Relaxed structures: I41/amd Sn(100) on P-3m1 TiSe2(0001)

8 cells of Sn(100) on 14 of TiSe2(0001), with [02-1] along [01-10]; the film is strained by +2.6% and −0.1% in the plane and −1.2% along its normal. The learned potential PET-MAD placed the film on the substrate, for up to three pairs of terminations. DFT then relaxed up to 6 Å on each side of the interface, with the rest of the substrate held and the rest of the film rigid, and the same atoms of each slab alone.

The interface (Se56Sn64Ti28), relaxed in r2SCAN+rVV10:
148
Lattice="-10.6385 -6.1421 0 3.5461 -12.2842 0 0 0 33.6" pbc="T T F"
Se -7.095 -14.332 6.61
Se -3.548 -14.332 6.61
Se -8.868 -11.261 6.61
Se -5.322 -11.261 6.61
Se -1.775 -11.261 6.61
Se 1.771 -11.261 6.61
Se -7.095 -8.19 6.61
Se -3.548 -8.19 6.61
Se -0.002 -8.19 6.61
Se -8.868 -5.119 6.61
Se -5.321 -5.119 6.61
Se -1.775 -5.119 6.61
Se -3.548 -2.048 6.61
Se -0.002 -2.047 6.61
Ti -5.327 -15.366 8.129
Ti -7.101 -12.295 8.129
Ti -3.554 -12.295 8.129
Ti -0.008 -12.295 8.129
Ti -8.874 -9.224 8.129
Ti -5.327 -9.224 8.129
Ti -1.781 -9.224 8.129
Ti 1.765 -9.224 8.129
Ti -7.101 -6.153 8.129
Ti -3.554 -6.153 8.129
Ti -0.008 -6.153 8.129
Ti -5.327 -3.082 8.129
Ti -1.781 -3.082 8.129
Ti -0.008 -0.011 8.129
Se -7.095 -16.377 9.649
Se -3.549 -16.377 9.649
Se -5.322 -13.306 9.649
Se -1.776 -13.306 9.649
Se 1.77 -13.306 9.649
Se -7.095 -10.234 9.649
Se -3.549 -10.234 9.649
Se -0.003 -10.234 9.649
Se -8.868 -7.163 9.649
Se -5.322 -7.163 9.649
Se -1.776 -7.163 9.649
Se 1.77 -7.163 9.649
Se -3.549 -4.092 9.649
Se -0.003 -4.092 9.649
Se -5.315 -17.393 12.619
Se -7.101 -14.336 12.62
Se -3.552 -14.335 12.622
Se 0.001 -14.328 12.625
Se -8.881 -11.262 12.633
Se -5.332 -11.279 12.617
Se -1.785 -11.264 12.623
Se 1.772 -11.252 12.616
Se -7.102 -8.187 12.626
Se -3.555 -8.205 12.634
Se -0.015 -8.19 12.641
Se -5.323 -5.118 12.637
Se -1.77 -5.12 12.639
Se 0.007 -2.038 12.617
Ti -7.079 -18.395 14.114
Ti -5.329 -15.337 14.132
Ti -1.777 -15.329 14.125
Ti -7.111 -12.294 14.124
Ti -3.556 -12.297 14.125
Ti 0.006 -12.268 14.116
Ti -8.862 -9.197 14.127
Ti -5.346 -9.244 14.107
Ti -1.772 -9.238 14.132
Ti 1.77 -9.212 14.13
Ti -3.545 -6.155 14.105
Ti -7.109 -6.124 14.129
Ti 0.011 -6.144 14.141
Ti -1.748 -3.044 14.107
Se -3.535 -4.091 15.645
Se -7.095 -16.377 15.672
Se -5.334 -13.313 15.673
Se -1.766 -13.306 15.672
Se 1.783 -13.29 15.659
Se -3.581 -10.257 15.668
Se -7.106 -10.245 15.672
Se -0.009 -10.249 15.677
Se -8.867 -7.155 15.678
Se -5.326 -7.18 15.653
Se -1.795 -7.177 15.67
Se 1.765 -7.174 15.685
Se -7.082 -4.09 15.678
Se -0.005 -4.077 15.677
Sn -5.263 -7.688 18.539
Sn -3.282 -3.958 18.526
Sn 2.251 -12.443 18.591
Sn -4.346 -10.726 18.608
Sn -2.326 -6.996 18.586
Sn -0.363 -3.214 18.609
Sn -6.383 -14.62 18.685
Sn -0.631 -13.214 18.727
Sn -7.23 -11.572 18.686
Sn -8.144 -8.492 18.71
Sn -9.074 -5.409 18.73
Sn -6.208 -4.625 18.668
Sn -3.523 -13.807 18.798
Sn -1.454 -10.089 18.819
Sn 1.412 -9.398 18.765
Sn 0.56 -6.288 18.775
Sn -7.683 -10.059 21.445
Sn -8.592 -6.984 21.444
Sn -5.674 -6.304 21.438
Sn -0.848 -1.594 21.442
Sn -5.937 -16.19 21.468
Sn -3.029 -15.513 21.481
Sn -6.806 -13.124 21.471
Sn -3.916 -12.405 21.519
Sn -1.058 -11.567 21.53
Sn 1.827 -10.828 21.498
Sn -4.784 -9.357 21.476
Sn -1.95 -8.451 21.495
Sn 0.947 -7.735 21.51
Sn -2.839 -5.4 21.476
Sn 0.046 -4.637 21.453
Sn -3.725 -2.356 21.503
Sn -6.325 -14.796 24.317
Sn -3.517 -13.767 24.316
Sn -0.563 -13.261 24.317
Sn 2.246 -12.232 24.316
Sn -7.212 -11.725 24.317
Sn -4.403 -10.696 24.316
Sn -1.449 -10.19 24.317
Sn 1.359 -9.16 24.316
Sn -8.098 -8.654 24.317
Sn -5.29 -7.625 24.316
Sn -2.336 -7.119 24.317
Sn 0.473 -6.089 24.316
Sn -8.985 -5.583 24.317
Sn -6.176 -4.554 24.316
Sn -3.222 -4.048 24.317
Sn -0.414 -3.018 24.316
Sn -5.931 -16.202 27.021
Sn -3.049 -15.427 27.021
Sn -6.817 -13.13 27.021
Sn -3.936 -12.356 27.021
Sn -1.055 -11.595 27.021
Sn 1.827 -10.82 27.021
Sn -7.704 -10.059 27.021
Sn -4.823 -9.285 27.021
Sn -1.941 -8.524 27.021
Sn 0.94 -7.749 27.021
Sn -8.59 -6.988 27.021
Sn -5.709 -6.214 27.021
Sn -2.828 -5.453 27.021
Sn 0.053 -4.678 27.021
Sn -3.714 -2.382 27.021
Sn -0.833 -1.607 27.021

The strained slab of I41/amd Sn(100) alone (Sn64), relaxed in r2SCAN+rVV10:
64
Lattice="-10.6385 -6.1421 0 3.5461 -12.2842 0 0 0 21.6" pbc="T T F"
Sn -6.37 -14.665 6.649
Sn -0.606 -13.131 6.649
Sn -1.494 -10.06 6.65
Sn -5.268 -7.738 6.649
Sn -9.029 -5.452 6.65
Sn -3.267 -3.917 6.65
Sn -0.391 -3.131 6.649
Sn -3.493 -13.88 6.651
Sn 2.27 -12.344 6.651
Sn -7.258 -11.595 6.65
Sn -4.381 -10.809 6.651
Sn 1.382 -9.273 6.651
Sn -8.144 -8.523 6.651
Sn -2.381 -6.989 6.651
Sn 0.495 -6.202 6.65
Sn -6.153 -4.667 6.65
Sn -5.941 -16.142 9.39
Sn -3.03 -15.473 9.392
Sn -6.828 -13.072 9.391
Sn -3.917 -12.402 9.393
Sn -1.064 -11.537 9.39
Sn 1.846 -10.866 9.393
Sn -7.715 -10.001 9.391
Sn -4.805 -9.331 9.392
Sn -1.952 -8.466 9.392
Sn 0.958 -7.795 9.392
Sn -8.601 -6.929 9.392
Sn -5.691 -6.26 9.391
Sn -2.838 -5.395 9.391
Sn 0.071 -4.724 9.391
Sn -3.724 -2.324 9.391
Sn -0.814 -1.654 9.391
Sn -6.331 -14.792 12.258
Sn -3.523 -13.763 12.257
Sn -0.569 -13.257 12.258
Sn 2.24 -12.227 12.257
Sn -7.218 -11.721 12.258
Sn -4.409 -10.692 12.257
Sn -1.455 -10.185 12.258
Sn 1.353 -9.156 12.257
Sn -8.104 -8.65 12.258
Sn -5.296 -7.621 12.257
Sn -2.342 -7.114 12.258
Sn 0.467 -6.085 12.257
Sn -8.991 -5.579 12.258
Sn -6.182 -4.55 12.257
Sn -3.228 -4.043 12.258
Sn -0.42 -3.014 12.257
Sn -5.937 -16.197 14.962
Sn -3.056 -15.422 14.962
Sn -6.823 -13.126 14.962
Sn -3.942 -12.351 14.962
Sn -1.061 -11.591 14.962
Sn 1.82 -10.816 14.962
Sn -7.71 -10.055 14.962
Sn -4.829 -9.28 14.962
Sn -1.947 -8.52 14.962
Sn 0.934 -7.745 14.962
Sn -8.596 -6.984 14.962
Sn -5.715 -6.209 14.962
Sn -2.834 -5.449 14.962
Sn 0.047 -4.674 14.962
Sn -3.72 -2.377 14.962
Sn -0.839 -1.603 14.962
